Relaxed structures from a DFT study of CC(O)CHC(C)O adsorbed on Rh(211)

They can include metastable forms and reference structures, such as a clean host or a free molecule. Learned potentials proposed many of the starting structures, and made any amorphous part.

A slab (C5HO2Rh72), relaxed in rev-vdW-DF2 with the first 36 atoms held:
80
Lattice="10.4379 0 0 -2.0876 10.227 0 0 0 25" pbc="T T F"
Rh 9.394 0.852 6
Rh 7.307 2.557 6
Rh 5.219 4.261 6
Rh 3.131 5.966 6
Rh 1.044 7.67 6
Rh -1.044 9.375 6
Rh 3.479 0 6.778
Rh 1.392 1.704 6.778
Rh -0.696 3.409 6.778
Rh 7.654 5.114 6.778
Rh 5.567 6.818 6.778
Rh 3.479 8.523 6.778
Rh 5.915 0.852 7.556
Rh 3.827 2.557 7.556
Rh 1.74 4.261 7.556
Rh -0.348 5.966 7.556
Rh 8.002 7.67 7.556
Rh 5.915 9.375 7.556
Rh 0 0 8.334
Rh 8.35 1.704 8.334
Rh 6.263 3.409 8.334
Rh 4.175 5.114 8.334
Rh 2.088 6.818 8.334
Rh 0 8.523 8.334
Rh 2.436 0.852 9.112
Rh 0.348 2.557 9.112
Rh 8.698 4.261 9.112
Rh 6.611 5.966 9.112
Rh 4.523 7.67 9.112
Rh 2.436 9.375 9.112
Rh 6.959 0 9.89
Rh 4.871 1.704 9.89
Rh 2.783 3.409 9.89
Rh 0.696 5.114 9.89
Rh -1.392 6.818 9.89
Rh 6.959 8.523 9.89
Rh 9.396 0.825 10.631
Rh 7.304 2.534 10.628
Rh 5.197 4.255 10.628
Rh 3.104 5.962 10.631
Rh 1.04 7.672 10.634
Rh -1.042 9.372 10.634
Rh 1.376 1.688 11.403
Rh 9.72 3.386 11.416
Rh 7.643 5.099 11.412
Rh 5.549 6.791 11.416
Rh 3.466 8.504 11.403
Rh 1.378 10.21 11.402
Rh 5.907 0.839 12.178
Rh 3.816 2.546 12.178
Rh 1.751 4.266 12.195
Rh -0.341 5.974 12.173
Rh 8.009 7.678 12.173
Rh 5.917 9.387 12.195
Rh 0.002 0.007 13.022
Rh 2.094 6.821 13.022
Rh -0.002 8.52 13.025
Rh 8.37 1.672 13.062
Rh 6.268 3.415 13.065
Rh 4.139 5.126 13.062
Rh 2.423 0.834 13.702
Rh 0.397 2.546 13.717
Rh 4.503 7.716 13.717
Rh 2.42 9.358 13.702
Rh 8.729 4.24 13.853
Rh 6.584 5.992 13.853
Rh 0.661 5.093 14.417
Rh 9.013 6.778 14.407
Rh 6.945 8.484 14.417
Rh 4.803 1.621 14.487
C 7.552 2.784 14.488
Rh 2.711 3.38 14.514
C 5.392 4.547 14.488
Rh 4.858 10.15 14.514
C 6.9 2.154 15.65
C 4.906 3.781 15.65
O 7.452 1.079 16.161
C 5.64 2.646 16.184
O 3.742 4.107 16.161
H 5.291 2.218 17.129

A slab (C5HO2Rh72), relaxed in rev-vdW-DF2 with the first 36 atoms held:
80
Lattice="10.4379 0 0 -2.0876 10.227 0 0 0 25" pbc="T T F"
Rh 9.394 0.852 6
Rh 7.307 2.557 6
Rh 5.219 4.261 6
Rh 3.131 5.966 6
Rh 1.044 7.67 6
Rh -1.044 9.375 6
Rh 3.479 0 6.778
Rh 1.392 1.704 6.778
Rh -0.696 3.409 6.778
Rh 7.654 5.114 6.778
Rh 5.567 6.818 6.778
Rh 3.479 8.523 6.778
Rh 5.915 0.852 7.556
Rh 3.827 2.557 7.556
Rh 1.74 4.261 7.556
Rh -0.348 5.966 7.556
Rh 8.002 7.67 7.556
Rh 5.915 9.375 7.556
Rh 0 0 8.334
Rh 8.35 1.704 8.334
Rh 6.263 3.409 8.334
Rh 4.175 5.114 8.334
Rh 2.088 6.818 8.334
Rh 0 8.523 8.334
Rh 2.436 0.852 9.112
Rh 0.348 2.557 9.112
Rh 8.698 4.261 9.112
Rh 6.611 5.966 9.112
Rh 4.523 7.67 9.112
Rh 2.436 9.375 9.112
Rh 6.959 0 9.89
Rh 4.871 1.704 9.89
Rh 2.783 3.409 9.89
Rh 0.696 5.114 9.89
Rh -1.392 6.818 9.89
Rh 6.959 8.523 9.89
Rh 9.38 0.839 10.642
Rh 7.285 2.553 10.629
Rh 5.199 4.254 10.635
Rh 3.131 5.968 10.636
Rh 1.037 7.652 10.648
Rh -1.042 9.348 10.625
Rh 1.374 1.681 11.402
Rh 9.723 3.385 11.425
Rh 7.639 5.085 11.423
Rh 5.554 6.801 11.402
Rh 3.465 8.5 11.408
Rh 1.377 10.2 11.405
Rh 5.917 0.836 12.162
Rh 3.818 2.559 12.17
Rh 1.746 4.272 12.168
Rh -0.357 5.953 12.191
Rh 7.998 7.68 12.189
Rh 5.899 9.355 12.194
Rh 6.268 3.446 13.033
Rh 4.179 5.113 13.024
Rh 2.094 6.821 13.033
Rh 0.01 8.53 13.015
Rh 8.349 10.181 13.04
Rh 8.342 1.731 13.081
Rh 2.45 0.817 13.694
Rh 6.601 5.995 13.709
Rh 4.51 7.651 13.706
Rh 2.437 9.36 13.708
Rh 0.382 2.54 13.821
Rh 8.718 4.336 13.827
Rh 4.808 1.702 14.436
Rh 2.761 3.353 14.41
Rh 0.709 5.085 14.414
Rh -1.385 6.83 14.419
C 9.678 1.06 14.472
C 6.763 2.183 14.531
Rh 6.922 8.436 14.508
Rh 6.915 0.013 14.57
C 7.648 2.417 15.642
C 9.085 0.43 15.68
O 8.257 3.486 15.89
O 7.516 9.547 16.139
C 7.921 1.06 16.244
H 7.574 0.783 17.243
